Relaxed crystal structures

Cs2Co3CuAs4 (C222), relaxed in r2SCAN:
{"group": "C222", "cell": {"a": 5.565, "b": 14.659, "c": 5.563}, "sites": [["Cu", "2a", 0, 0, 0], ["Co", "2b", 0, 0.5, 0], ["Co", "2c", 0.5, 0, 0.5], ["Co", "2d", 0, 0, 0.5], ["As", "8l", 0.2611, 0.086, 0.2613], ["Cs", "4k", 0.25, 0.25, 0.7549]]}
